Relaxed point defects in Ba3SrCa2Mo2O12 (P-4m2)

Each is one defect in a periodic cell, named by the atoms that it adds and removes. Nearby atoms may have rearranged, and its site needn't be the most stable one. Unless it was free, the lattice is the bulk crystal's, which may come from another functional.

One O vacancy (Ba12Ca8Mo8O47Sr4, charge +2), relaxed in r2SCAN:
79
Lattice="5.9086 5.9086 -8.354 5.9086 -5.9086 -8.354 -5.9086 5.9086 -8.354" pbc="T T T"
Sr 5.703 5.641 -21.001
O 5.691 2.892 -20.743
O 7.23 4.356 -19.056
Mo 5.891 2.978 -18.826
O 4.598 4.403 -18.778
Ca 2.916 5.932 -18.767
O 4.475 1.703 -18.634
O 6.112 3.032 -16.925
Ba 0.009 0.041 -16.706
Ba 5.923 0.124 -16.672
Ba 2.925 2.948 -16.744
Ba 5.828 5.818 -16.605
Ba 2.829 8.821 -16.627
O 8.798 -0.093 -16.517
O 2.721 5.808 -16.473
O 4.441 1.248 -14.8
O 4.348 7.186 -14.82
O 1.765 1.471 -14.722
O 7.651 1.521 -14.683
O 4.146 4.431 -14.712
O 10.077 -1.445 -14.554
Mo 2.972 0.007 -14.619
Mo 8.83 0.028 -14.596
O 10.35 1.231 -14.634
Ca 5.902 2.982 -14.617
Mo 2.92 5.911 -14.559
Ca -0.017 8.89 -14.646
O 7.332 -1.163 -14.453
Ca 0.029 2.937 -14.517
O 1.662 7.369 -14.492
O 1.472 -1.188 -14.402
O 1.432 4.727 -14.21
O 3.199 0.13 -12.728
O 8.914 0.116 -12.681
O 3.29 6.018 -12.705
O -2.763 6.087 -12.702
Sr -0.115 6.22 -12.69
Ba 8.731 2.93 -12.571
Ba 3.072 2.969 -12.61
Ba 2.979 -2.931 -12.531
Ba 8.795 -2.935 -12.512
Sr 5.881 0 -12.519
O 5.845 2.662 -12.373
O 0.462 2.134 -12.025
O -1.085 4.475 -10.818
O 7.286 -1.674 -10.607
O 7.362 4.185 -10.645
O 4.728 4.461 -10.599
O 1.243 7.439 -10.607
Mo 5.89 -2.959 -10.453
O 4.626 -1.491 -10.511
Ca 2.968 -0.014 -10.476
Mo -0.046 3.036 -10.5
Mo 5.885 2.958 -10.475
O 1.574 3.991 -10.528
Ca -2.957 5.903 -10.458
Ca 2.939 5.891 -10.472
O 7.151 -4.414 -10.448
O 7.089 1.471 -10.39
O 4.449 -4.205 -10.28
O -1.477 1.806 -10.317
O 4.344 1.789 -10.289
O 0.277 2.741 -8.689
O 5.971 3.102 -8.556
O 5.986 -2.847 -8.511
Ba 5.87 -0.025 -8.362
Ba 3.008 -2.947 -8.347
Ba 3.04 2.999 -8.256
O 2.77 -0.109 -8.17
O -2.997 5.72 -8.199
O 4.436 1.212 -6.421
O 1.751 1.515 -6.258
Ca -0.012 2.947 -6.294
O -1.709 4.427 -6.306
O 4.137 -1.502 -6.209
Mo 2.921 0.014 -6.231
O 1.406 -1.134 -5.97
Sr -0.024 0.099 -4.077
O -0.111 2.767 -4.01

One Ba vacancy (Ba11Ca8Mo8O48Sr4, charge -2), loosely relaxed in r2SCAN:
79
Lattice="5.9086 5.9086 -8.354 5.9086 -5.9086 -8.354 -5.9086 5.9086 -8.354" pbc="T T T"
O 3.39 5.944 -21.084
O 7.086 4.43 -19.151
O 7.362 1.68 -18.949
Mo 5.915 2.949 -18.827
Ca 2.952 5.898 -18.821
O 4.432 4.147 -18.687
O 4.667 1.482 -18.572
O 6.182 3.047 -16.916
O 0.291 3.068 -16.911
O 0.294 8.939 -16.911
Ba 3.003 2.87 -16.675
Ba 8.9 2.863 -16.712
Ba 0.053 5.91 -16.72
Ba 5.869 5.91 -16.737
Ba 2.987 8.768 -16.718
Ba 0.032 11.754 -16.705
O 2.733 -0.076 -16.522
O 8.6 -0.05 -16.519
O 2.73 5.839 -16.532
O 10.311 1.271 -14.853
O 4.391 7.206 -14.876
O 4.409 1.24 -14.849
O 4.233 4.51 -14.82
Mo 2.973 0.02 -14.571
Mo 8.877 0.003 -14.605
Ca 0.083 2.993 -14.574
Ca 5.864 2.976 -14.573
Mo 2.972 5.875 -14.566
Ca 0.018 8.882 -14.63
O 1.664 1.369 -14.516
O 1.717 7.388 -14.495
O 7.611 1.449 -14.445
O 1.473 -1.215 -14.289
O 7.383 -1.177 -14.262
O 1.444 4.806 -14.348
O 3.374 -0.087 -12.731
O -2.544 5.968 -12.723
O 3.368 6.072 -12.735
Ba 2.938 -2.908 -12.585
Sr 0.068 0.202 -12.551
Ba 8.854 -2.904 -12.541
Sr 5.904 0.177 -12.524
Sr 0.013 6.049 -12.511
O -0.291 2.763 -12.365
O -0.261 8.624 -12.365
O 5.759 2.739 -12.338
O 7.077 -1.469 -10.803
O 7.101 4.445 -10.776
O 1.104 4.485 -10.705
O 7.361 -4.207 -10.581
O 7.346 1.664 -10.552
Mo 5.89 -2.955 -10.467
Ca 2.949 0.034 -10.509
O 1.346 1.627 -10.531
Mo 0.018 2.96 -10.505
Mo 5.86 2.962 -10.497
Ca 2.949 5.824 -10.522
Ca -2.961 5.884 -10.456
O 4.439 -1.727 -10.316
O -1.5 4.158 -10.336
O 4.653 -4.413 -10.2
O -1.301 1.517 -10.231
O 4.655 1.498 -10.196
O 4.498 4.219 -10.23
O 0.262 3.054 -8.554
Ba 2.973 2.867 -8.406
Ba -0.038 5.823 -8.362
O 2.69 -0.079 -8.163
O 4.374 1.267 -6.522
O -1.734 4.419 -6.462
O 4.148 4.415 -6.452
O 4.181 -1.485 -6.407
Mo 2.968 -0.018 -6.255
Ca -0.004 2.977 -6.27
O 1.691 1.43 -6.082
O 1.483 -1.205 -5.918
Sr 0.021 0.145 -4.194
Ba 2.924 -2.915 -4.136
O -0.258 2.735 -4.002

One interstitial O atom (Ba12Ca8Mo8O49Sr4, charge -2), loosely relaxed in r2SCAN:
81
Lattice="5.9086 5.9086 -8.354 5.9086 -5.9086 -8.354 -5.9086 5.9086 -8.354" pbc="T T T"
O 3.151 5.773 -21.048
Sr 5.769 5.924 -20.889
O 5.69 3.256 -20.691
O 4.406 1.763 -18.764
Mo 5.909 2.973 -18.817
Ca 2.916 5.914 -18.778
O 7.396 4.116 -18.684
O 4.665 4.448 -18.564
O 6.076 2.78 -16.882
O 0.175 2.861 -16.919
O 0.234 8.706 -16.908
Ba 0.167 -0.005 -16.652
Ba 2.941 2.914 -16.708
O 2.862 0.069 -16.566
Ba 5.731 0.058 -16.647
O 8.57 0.122 -16.496
O 2.642 6.021 -16.5
O 4.159 1.487 -14.964
O 4.328 4.632 -14.879
O 10.239 -1.288 -14.846
O 4.154 7.364 -14.747
O 4.346 -1.301 -14.645
Mo 8.844 -0.004 -14.622
O 10.117 1.414 -14.639
Ca -0.005 2.942 -14.633
Ca 5.84 2.9 -14.576
Mo 2.929 5.909 -14.615
Ca 0.035 8.886 -14.6
O 7.555 -1.452 -14.51
O 1.633 4.503 -14.453
O 1.526 1.295 -14.397
Mo 2.96 0.001 -14.343
O 7.4 1.239 -14.302
O 1.452 7.106 -14.233
O 3.99 0.616 -12.76
O 2.089 -0.696 -12.735
O -2.625 5.811 -12.731
O 3.327 5.825 -12.709
Sr 6.147 -0.251 -12.559
Ba 2.962 2.992 -12.573
Ba 2.906 8.745 -12.562
Ba 8.803 2.932 -12.524
Sr -0.033 5.76 -12.536
Sr 5.885 5.842 -12.467
O 5.697 -2.883 -12.373
O -0.238 3.146 -12.388
O 5.686 3.303 -12.328
Ca 2.965 0.009 -10.751
O 7.044 1.476 -10.796
O 1.127 7.349 -10.806
O 1.165 1.47 -10.742
O 7.328 -1.715 -10.584
O 1.458 4.175 -10.564
Mo 5.865 -2.972 -10.471
Mo -0.015 2.947 -10.487
Mo 5.863 2.966 -10.455
O 7.364 4.209 -10.498
O 4.377 -4.159 -10.365
O -1.485 1.713 -10.441
Ca -2.958 5.924 -10.438
Ca 2.915 5.919 -10.439
O 4.652 -1.492 -10.298
O 4.386 1.817 -10.285
O -1.236 4.417 -10.292
O 4.661 4.463 -10.161
O 0.179 2.827 -8.568
Ba 0.028 0.005 -8.377
Ba 5.839 0.052 -8.396
Ba 2.946 3.012 -8.364
Ba 2.947 -2.895 -8.335
Ba -2.92 3.117 -8.346
O 2.754 0.115 -8.18
O -4.252 4.466 -6.59
O 4.363 -1.279 -6.507
O 4.174 1.474 -6.359
Mo 2.939 0 -6.272
Ca -0.026 2.92 -6.274
O 1.669 -1.444 -6.191
O 1.458 1.19 -5.956
Ba 2.955 2.902 -4.179
O 1.163 1.444 -2.359

One interstitial O atom (Ba12Ca8Mo8O49Sr4, charge -1, atomic moments summing to 0.9 μB), loosely relaxed in r2SCAN:
81
Lattice="5.9086 5.9086 -8.354 5.9086 -5.9086 -8.354 -5.9086 5.9086 -8.354" pbc="T T T"
O 3.166 5.77 -21.043
Sr 5.776 5.932 -20.893
O 5.727 3.282 -20.697
O 4.418 1.75 -18.786
Mo 5.913 2.972 -18.818
Ca 2.923 5.914 -18.778
O 7.391 4.139 -18.699
O 4.657 4.432 -18.565
O 6.084 2.783 -16.895
O 0.174 2.871 -16.917
O 0.212 8.702 -16.911
Ba 0.087 -0.007 -16.68
Ba 5.806 0.045 -16.676
Ba 2.966 2.939 -16.723
O 2.832 0.081 -16.539
O 8.608 0.138 -16.496
O 2.667 6.024 -16.502
O 4.227 1.444 -14.959
O 4.311 4.606 -14.871
O 10.217 -1.313 -14.839
O 4.312 -1.322 -14.673
O 4.172 7.354 -14.748
Mo 8.849 -0.005 -14.612
O 10.144 1.397 -14.632
Ca 5.865 2.913 -14.593
Ca -0.009 2.952 -14.628
Mo 2.933 5.91 -14.613
Ca 0.019 8.871 -14.603
O 7.534 -1.427 -14.514
Mo 2.951 0.014 -14.5
O 1.62 4.52 -14.463
O 1.551 1.326 -14.394
O 7.42 1.251 -14.299
O 1.475 7.131 -14.249
O 2.23 -0.66 -12.772
O 3.851 0.581 -12.789
O -2.655 5.802 -12.718
O 3.325 5.827 -12.71
Sr 6.132 -0.232 -12.547
Ba 8.815 2.942 -12.514
Ba 2.923 3.02 -12.544
Sr -0.049 5.781 -12.547
Sr 5.898 5.821 -12.481
Ba 2.946 8.718 -12.534
Ba -2.947 8.821 -12.528
O 5.718 -2.859 -12.373
O -0.223 3.151 -12.38
O 5.675 3.248 -12.341
O 7.052 1.469 -10.788
O 1.138 7.353 -10.806
O 1.164 1.472 -10.742
O 7.333 -1.706 -10.567
Ca 2.942 0.01 -10.606
Mo 5.876 -2.97 -10.472
Mo -0.028 2.952 -10.479
Mo 5.859 2.951 -10.459
O 1.43 4.202 -10.536
O 7.339 4.215 -10.507
O 4.398 -4.169 -10.361
O -1.484 1.708 -10.429
Ca -2.969 5.922 -10.439
Ca 2.919 5.919 -10.442
O 4.653 -1.488 -10.313
O 4.391 1.78 -10.301
O -1.267 4.403 -10.273
O 4.639 4.436 -10.188
O 0.172 2.835 -8.564
Ba 0.017 -0.001 -8.358
Ba 5.853 0.036 -8.373
Ba 2.955 3.003 -8.36
Ba -2.961 3.073 -8.355
Ba 2.944 -2.898 -8.341
O 2.765 0.119 -8.177
O -4.318 4.514 -6.553
O 4.344 -1.294 -6.489
Mo 2.938 0.001 -6.258
O 4.188 1.456 -6.332
Ca -0.022 2.921 -6.272
O 1.654 -1.431 -6.188
O 1.472 1.208 -5.965
O 1.167 1.45 -2.355

One interstitial Ba atom (Ba13Ca8Mo8O48Sr4, charge +2), loosely relaxed in r2SCAN:
81
Lattice="5.9086 5.9086 -8.354 5.9086 -5.9086 -8.354 -5.9086 5.9086 -8.354" pbc="T T T"
O 3.366 5.917 -21.143
O 5.892 3.491 -20.666
Sr 5.895 5.914 -19.461
Mo 5.913 2.877 -18.822
Ca 2.888 5.908 -18.809
O 4.511 4.261 -18.515
O 7.316 4.255 -18.548
O 5.937 2.674 -16.941
Ba 2.92 2.993 -16.759
Ba 2.917 8.824 -16.755
O 3.255 -0.01 -16.563
O 8.546 -0.017 -16.559
O 2.671 5.903 -16.497
O 1.735 1.425 -14.934
O 10.093 1.416 -14.947
O 4.247 4.52 -14.809
O 4.249 7.297 -14.821
Mo 3.088 -0.002 -14.672
Mo 8.734 -0.002 -14.674
Ca 0.007 3.007 -14.668
Ca 0.007 8.811 -14.665
Ca 5.909 2.968 -14.632
Mo 2.93 5.91 -14.577
O 4.395 -1.311 -14.384
O 7.424 -1.305 -14.36
O 4.398 1.308 -14.398
O 7.435 1.317 -14.384
O -1.559 4.578 -14.365
O -1.544 7.225 -14.373
O 1.554 4.591 -14.329
O 1.557 7.23 -14.336
Ba 0.003 -0.001 -13.801
O 2.562 0.007 -12.794
O 3.345 5.917 -12.733
Ba 8.883 -2.922 -12.575
Ba 2.947 2.921 -12.576
Ba 8.885 2.917 -12.57
Sr -0.003 5.906 -12.621
Sr 5.914 0.002 -12.538
O 5.885 3.288 -12.399
O -0.009 2.414 -12.312
O 7.237 -1.586 -10.755
O -1.309 4.336 -10.771
O 1.318 4.332 -10.793
O -1.321 7.494 -10.755
O 1.306 7.479 -10.794
O 4.594 -1.569 -10.729
O 4.579 1.583 -10.71
O 7.228 1.578 -10.74
Mo 5.907 -2.946 -10.543
Ca 3.013 -0.001 -10.466
Mo 5.907 2.946 -10.54
Mo 0.006 3.036 -10.468
Ca -2.934 5.909 -10.504
Ca 2.94 5.912 -10.51
O 7.273 -4.302 -10.358
O 7.28 4.298 -10.372
O 4.523 -4.277 -10.318
O 4.536 4.296 -10.339
O -1.404 1.658 -10.166
O 1.402 1.651 -10.18
O 5.931 -2.727 -8.613
O 5.928 2.746 -8.611
O 0.018 3.25 -8.588
Ba 2.988 -2.908 -8.39
Ba 5.898 0.004 -8.398
Ba 2.993 2.915 -8.403
Ba -0.005 5.916 -8.389
O 3.199 -0.012 -8.147
Ba 0.006 -0.002 -8.019
O -4.172 4.481 -6.571
O 4.174 4.477 -6.573
O 1.644 -1.375 -6.416
O 1.662 1.392 -6.438
Ca 0.002 2.941 -6.275
Mo 2.984 0.002 -6.224
O 2.623 0.013 -4.372
Ba -2.959 2.984 -4.219
Sr 0.025 -0.012 -4.113
O -0.026 2.592 -4.041
Ba 0.006 0 -0.337

One interstitial Sr atom (Ba12Ca8Mo8O48Sr5, charge +2), loosely relaxed in r2SCAN:
81
Lattice="5.9086 5.9086 -8.354 5.9086 -5.9086 -8.354 -5.9086 5.9086 -8.354" pbc="T T T"
O 3.508 5.921 -21.151
Ba 2.991 2.984 -20.922
O 5.889 3.518 -20.674
Sr 5.904 5.912 -19.595
Mo 5.916 2.895 -18.821
Ca 2.905 5.905 -18.807
O 7.317 4.255 -18.554
O 4.525 4.272 -18.515
O 5.947 2.667 -16.936
Ba 2.918 2.989 -16.737
Ba 2.915 8.83 -16.734
O 3.238 -0.019 -16.541
O 8.558 -0.022 -16.538
O 2.666 5.898 -16.5
O 10.182 1.382 -14.954
O 1.644 1.388 -14.942
O 4.26 4.525 -14.816
O 4.259 7.296 -14.837
Mo 3.019 -0.004 -14.651
Mo 8.795 -0.002 -14.655
Ca 0.009 3.004 -14.66
Ca 0.008 8.816 -14.652
Ca 5.905 2.947 -14.627
Mo 2.942 5.911 -14.578
O 4.333 1.311 -14.367
O 7.499 1.327 -14.357
O -1.574 4.573 -14.373
O -1.551 7.223 -14.389
O 4.334 -1.311 -14.343
O 7.478 -1.302 -14.322
O 1.562 4.595 -14.32
O 1.564 7.229 -14.336
Sr -0.001 0.002 -13.866
O 2.411 0.01 -12.798
O 3.361 5.923 -12.732
Ba -2.915 2.918 -12.56
Ba 2.93 2.927 -12.57
Sr -0.004 5.902 -12.616
Sr 5.921 0.005 -12.506
O 5.874 3.282 -12.401
O -0.012 2.39 -12.32
O 4.599 -1.555 -10.763
O 7.244 -1.583 -10.786
O 7.236 1.573 -10.756
O -1.312 4.323 -10.762
O 1.316 4.325 -10.796
O 1.3 7.481 -10.802
O 4.577 1.574 -10.719
O -1.327 7.508 -10.745
Mo 5.907 -2.943 -10.545
Ca 3.002 -0.004 -10.467
Mo 5.907 2.943 -10.542
Mo 0.009 3.016 -10.464
Ca -2.933 5.91 -10.495
Ca 2.94 5.914 -10.506
O 7.28 4.292 -10.378
O 4.51 -4.254 -10.298
O 7.275 -4.292 -10.346
O 4.53 4.282 -10.333
O -1.392 1.647 -10.167
O 1.401 1.646 -10.184
O 5.937 -2.693 -8.623
O 5.937 2.729 -8.619
O 0.026 3.255 -8.581
Ba 2.989 -2.915 -8.363
Ba 5.895 0.009 -8.397
Ba 2.996 2.922 -8.382
Ba -0.007 5.918 -8.401
O 3.188 -0.02 -8.151
Ba 0.002 0 -8.094
O -4.264 4.515 -6.574
O 4.259 4.51 -6.574
O 1.617 -1.361 -6.406
O 1.65 1.391 -6.442
Ca -0.001 2.96 -6.262
Mo 2.969 0.003 -6.227
O 2.635 0.024 -4.367
Sr 0.04 -0.025 -4.153
Ba -2.971 2.975 -4.209
O -0.032 2.569 -4.04
Ba 0.003 0 -0.309

One interstitial Ca atom (Ba12Ca9Mo8O48Sr4, charge +2), relaxed in r2SCAN:
81
Lattice="5.9086 5.9086 -8.354 5.9086 -5.9086 -8.354 -5.9086 5.9086 -8.354" pbc="T T T"
Ba 2.97 2.987 -20.9
Sr 5.067 6.585 -20.931
O 5.846 3.392 -20.721
O 4.494 1.74 -18.819
Mo 5.937 2.963 -18.848
O 7.516 4.157 -18.813
Ca 2.887 5.92 -18.753
O 4.676 4.42 -18.636
O 6.134 2.861 -16.955
O 0.241 2.737 -16.908
O 0.173 8.828 -16.877
Ba 2.99 3.054 -16.79
Ba 11.801 0.001 -16.7
Ba 0.016 5.981 -16.658
Ba 2.945 8.859 -16.742
O 8.697 0.169 -16.563
O 2.726 0.164 -16.523
O 2.712 6.013 -16.508
O 4.507 -1.185 -14.967
O 4.367 4.625 -14.919
O 10.28 -1.139 -14.685
Mo 3.102 0.001 -14.71
Mo 8.724 0.004 -14.677
O 4.111 1.552 -14.728
Ca 0.028 2.931 -14.658
O 4.19 7.365 -14.746
O 9.965 1.533 -14.589
Ca 5.903 2.988 -14.64
Mo 2.973 5.87 -14.615
Ca 0.045 8.891 -14.59
O 7.236 1.162 -14.467
O 1.711 4.425 -14.489
O 1.481 7.071 -14.298
O 1.42 0.973 -14.152
O 3.466 -0.134 -12.707
O 8.737 -0.072 -12.703
Sr -0.033 5.738 -12.661
O -2.628 5.755 -12.698
O 3.354 5.804 -12.733
Ca 1.371 -0.735 -12.473
Sr 6.005 -0.12 -12.465
Ba 2.964 2.872 -12.54
Ba 8.688 3.063 -12.536
Ba 3.127 8.573 -12.546
O 5.77 -2.718 -12.378
O -0.276 3.125 -12.395
O 5.762 3.212 -12.362
Sr 5.929 5.848 -12.441
O 1.112 1.332 -10.924
O 1.17 7.365 -10.847
O 7.109 1.549 -10.658
O 1.45 4.147 -10.577
Mo 5.947 -2.97 -10.465
O 7.364 -1.697 -10.476
Mo 0.002 2.947 -10.466
Mo 5.895 3.002 -10.457
O 7.316 4.306 -10.493
Ca -2.928 5.936 -10.469
Ca 2.941 5.896 -10.503
O 4.525 -4.261 -10.448
Ca 3.089 0.03 -10.359
O -1.515 1.71 -10.448
O 4.462 1.758 -10.391
O 4.702 -1.542 -10.177
O -1.238 4.353 -10.2
O 4.612 4.409 -10.232
O 0.28 2.7 -8.623
Ba 0.07 5.991 -8.471
Ba 3.03 -2.871 -8.353
Ba 0.056 -0.021 -8.395
Ba 3.055 3.007 -8.336
O 2.813 0.213 -8.135
O 4.431 -1.231 -6.479
O 1.706 4.404 -6.365
O 4.221 1.499 -6.255
Ca 0.022 2.901 -6.297
O 1.723 -1.429 -6.244
Mo 2.975 0.033 -6.223
O -3.984 4.325 -6.155
O 1.51 1.202 -5.9
O 1.283 1.516 -2.424

One interstitial Mo atom (Ba12Ca8Mo9O48Sr4, charge +6), loosely relaxed in r2SCAN:
81
Lattice="5.9086 5.9086 -8.354 5.9086 -5.9086 -8.354 -5.9086 5.9086 -8.354" pbc="T T T"
Sr 5.387 5.028 -20.873
O 4.427 4.084 -18.847
O 7.109 4.248 -18.767
Ca 3.012 5.916 -18.834
Mo 5.878 2.79 -18.744
O 7.307 1.559 -18.628
O 1.416 10.206 -18.504
O 5.703 2.787 -16.841
Ba 2.853 3.145 -16.784
Ba 5.809 0.127 -16.729
Ba 5.87 5.707 -16.653
Ba 2.801 8.792 -16.658
O 3.163 6.144 -16.566
O 9.213 0.383 -16.356
O 2.988 0.387 -16.327
Ca -0.063 3.273 -14.929
O 1.458 4.845 -14.926
O 1.423 -1.132 -14.736
Mo 8.652 -0.211 -14.689
O 4.17 4.476 -14.664
Ca -0.02 8.782 -14.671
O 4.066 -1.47 -14.586
Mo 2.948 -0.067 -14.576
O 7.6 1.349 -14.555
Mo 2.953 5.963 -14.63
O 1.764 7.466 -14.627
Ca 5.866 2.882 -14.55
O 1.768 1.979 -14.308
O 4.428 7.129 -14.331
O 4.283 1.053 -13.91
O -0.663 1.262 -13.754
O 8.767 -0.201 -12.812
Mo 0.797 1.683 -12.77
O 1.964 0.137 -12.69
O 2.697 5.845 -12.706
Sr 0.07 6.052 -12.682
Ba 8.836 2.967 -12.598
O 0.415 3.462 -12.55
Ba 2.888 8.715 -12.471
O 6.115 -2.668 -12.447
Ba 3.397 3.31 -12.433
O 0.049 8.631 -12.358
Sr 6.037 -0.036 -12.252
O 6.062 3.316 -12.317
O -0.805 1.464 -11.127
O 1.556 1.889 -10.927
O 4.671 1.57 -10.658
Mo 5.881 -2.941 -10.584
O 4.48 -1.595 -10.645
Ca 2.878 0.002 -10.553
O 7.366 1.635 -10.594
O -1.245 7.247 -10.552
O 7.282 -4.255 -10.525
O -1.422 4.123 -10.496
Ca -2.996 5.898 -10.459
Mo 6 2.979 -10.437
Ca 3.007 5.922 -10.38
O 7.201 -1.505 -10.329
Mo -0.014 3.031 -10.27
O 4.595 4.302 -10.277
O 1.292 4.285 -10.041
O 5.692 -3.061 -8.683
O -0.227 2.554 -8.58
Ba 5.831 0.047 -8.516
O 5.897 2.749 -8.54
Ba 2.861 -2.84 -8.437
Ba 3.099 2.796 -8.381
O 2.904 0.072 -8.243
O 1.458 4.541 -6.737
O 1.424 -1.303 -6.383
O 4.041 -1.523 -6.305
Mo 2.868 -0.029 -6.289
O 1.625 1.414 -6.273
Ca -0.066 2.891 -6.26
O 4.192 4.468 -6.32
O 4.365 1.161 -6.188
O 2.758 -0.102 -4.365
Sr 0.115 0.047 -4.27
Ba 2.888 2.719 -4.148
O -1.272 1.562 -2.472
Ba 0.004 0.029 -0.071

One interstitial Mo atom (Ba12Ca8Mo9O48Sr4, charge +5, atomic moments summing to 0.9 μB), loosely relaxed in r2SCAN:
81
Lattice="5.9086 5.9086 -8.354 5.9086 -5.9086 -8.354 -5.9086 5.9086 -8.354" pbc="T T T"
Sr 5.398 5.023 -20.835
O 4.421 4.076 -18.834
O 7.102 4.248 -18.752
Ca 3.008 5.926 -18.823
Mo 5.881 2.778 -18.735
O 7.312 1.561 -18.616
O 1.391 10.211 -18.514
O 5.7 2.775 -16.837
Ba 2.86 3.126 -16.759
Ba 5.785 0.106 -16.718
Ba 5.879 5.738 -16.668
Ba 2.811 8.829 -16.659
O 3.188 6.169 -16.56
O 2.988 0.368 -16.365
O 9.219 0.367 -16.362
Ca -0.014 3.269 -14.88
O 1.484 4.852 -14.942
O 1.449 -1.167 -14.801
O 10.11 -1.442 -14.659
Mo 8.673 -0.2 -14.675
O 4.194 4.49 -14.663
Ca -0.013 8.785 -14.676
Mo 2.938 -0.031 -14.579
Ca 5.887 2.883 -14.552
Mo 2.97 5.977 -14.632
O 1.779 7.472 -14.628
O 4.08 -1.455 -14.544
O 7.666 1.385 -14.54
O -1.539 7.078 -14.527
O 1.777 1.858 -14.384
O 4.444 7.14 -14.31
O 4.361 1.074 -14.006
O -0.724 1.245 -13.774
O 8.753 -0.23 -12.795
Mo 0.738 1.61 -12.773
O 2.052 0.082 -12.725
O 2.703 5.839 -12.709
Sr 0.08 6.021 -12.668
Ba 3.333 3.263 -12.476
O 0.315 3.46 -12.483
Ba 2.893 8.75 -12.482
O 6.127 -2.662 -12.433
O 0.065 8.63 -12.354
Sr 6.019 -0.041 -12.273
O 6.044 3.327 -12.328
O -0.918 1.493 -11.069
O 1.513 1.843 -10.908
O 4.66 1.561 -10.686
Mo 5.883 -2.934 -10.568
O 4.48 -1.591 -10.631
Ca 2.863 0.003 -10.567
O 7.349 1.636 -10.609
O -1.244 7.244 -10.569
O 7.28 -4.249 -10.518
Mo 5.98 2.976 -10.454
Ca -3.009 5.904 -10.452
O -1.442 4.168 -10.433
Ca 3.006 5.918 -10.39
O 7.199 -1.502 -10.307
Mo -0.03 3.048 -10.307
O 4.569 4.287 -10.298
O 1.292 4.303 -10.059
O 5.693 -3.051 -8.662
O -0.193 2.581 -8.586
O 5.871 2.738 -8.553
Ba 5.818 0.045 -8.511
Ba 2.881 -2.845 -8.429
Ba 3.067 2.809 -8.401
O 2.918 0.086 -8.246
O 1.461 4.568 -6.717
O 1.444 -1.298 -6.406
O 4.071 -1.501 -6.319
Mo 2.877 -0.024 -6.291
O 1.633 1.424 -6.275
Ca -0.064 2.91 -6.259
O 2.746 -0.108 -4.367
Sr 0.1 0.038 -4.27
Ba 2.965 -2.93 -4.223
Ba 2.893 2.72 -4.147
O -1.275 1.571 -2.463
Ba 0.012 0.034 -0.055

O in place of one Ba atom (Ba11Ca8Mo8O49Sr4, charge -2), loosely relaxed in r2SCAN:
80
Lattice="5.9086 5.9086 -8.354 5.9086 -5.9086 -8.354 -5.9086 5.9086 -8.354" pbc="T T T"
O 4.447 7.094 -22.167
Ba 2.934 8.827 -20.832
O 6.172 3.165 -20.747
Sr 5.974 5.783 -20.742
O 4.494 4.236 -18.988
Mo 5.919 2.923 -18.862
O 1.508 1.788 -18.755
Ca 2.961 5.917 -18.823
O 7.409 1.754 -18.716
O 1.466 7.598 -18.669
O 7.155 4.434 -18.596
O 5.635 2.865 -16.952
Ba 2.892 3.009 -16.733
Ba 5.946 0.003 -16.64
O 3.262 0.067 -16.518
O 3.198 5.919 -16.519
O 9.938 0.634 -16.191
O 7.736 1.485 -14.87
O 1.632 -1.323 -14.796
O 1.511 4.606 -14.839
O 1.725 7.371 -14.821
O 7.382 -1.233 -14.699
O 1.842 1.527 -14.724
Ca -0.055 2.758 -14.666
Ca -0.009 8.923 -14.68
Mo 2.931 -0.001 -14.638
Ca 5.926 2.896 -14.634
Mo 2.927 5.89 -14.6
O 10.035 -1.485 -14.483
O 4.258 -1.44 -14.46
Mo 8.929 0.035 -14.511
O 4.22 4.453 -14.446
O 4.499 1.154 -14.314
O -1.47 7.11 -14.291
O 4.421 7.077 -14.302
O 2.615 -0.023 -12.707
O 8.443 -0.024 -12.696
O 2.533 5.873 -12.73
Ba 3.012 2.842 -12.567
Sr -0.028 5.711 -12.589
Sr 5.879 -0.203 -12.542
Sr 5.904 5.694 -12.516
O 6.15 -2.76 -12.381
O 0.285 3.131 -12.364
O 6.163 3.077 -12.408
O 4.727 1.464 -10.805
O -1.182 7.384 -10.813
O 4.474 -1.671 -10.653
O -1.188 1.515 -10.678
O 4.492 4.202 -10.703
O -1.4 4.272 -10.62
Mo 5.913 -3.007 -10.472
Ca 2.997 0.009 -10.476
Mo 0.036 2.984 -10.485
Mo 5.921 2.963 -10.461
Ca 3.035 5.924 -10.517
Ca -3.004 5.929 -10.42
O 7.191 -1.485 -10.3
O 1.46 1.706 -10.325
O 7.224 4.313 -10.324
O 1.308 4.403 -10.22
O 5.665 -2.882 -8.609
O 5.615 2.782 -8.602
O -0.234 2.92 -8.554
Ba 2.934 -2.812 -8.42
Ba 5.951 0.003 -8.425
Ba 2.947 2.996 -8.351
Ba -2.977 3.051 -8.378
Ba -0.001 0.045 -8.348
O 2.908 5.702 -8.265
O 3.24 0.026 -8.151
O 1.537 -1.272 -6.497
O 1.748 1.455 -6.451
Ca 0.008 2.942 -6.251
Mo 2.976 -0.006 -6.231
O 4.235 -1.459 -6.052
O 2.565 -0.031 -4.359
Ba 2.911 2.946 -4.192
Ba -2.93 2.952 -4.236
O -1.197 1.514 -2.508
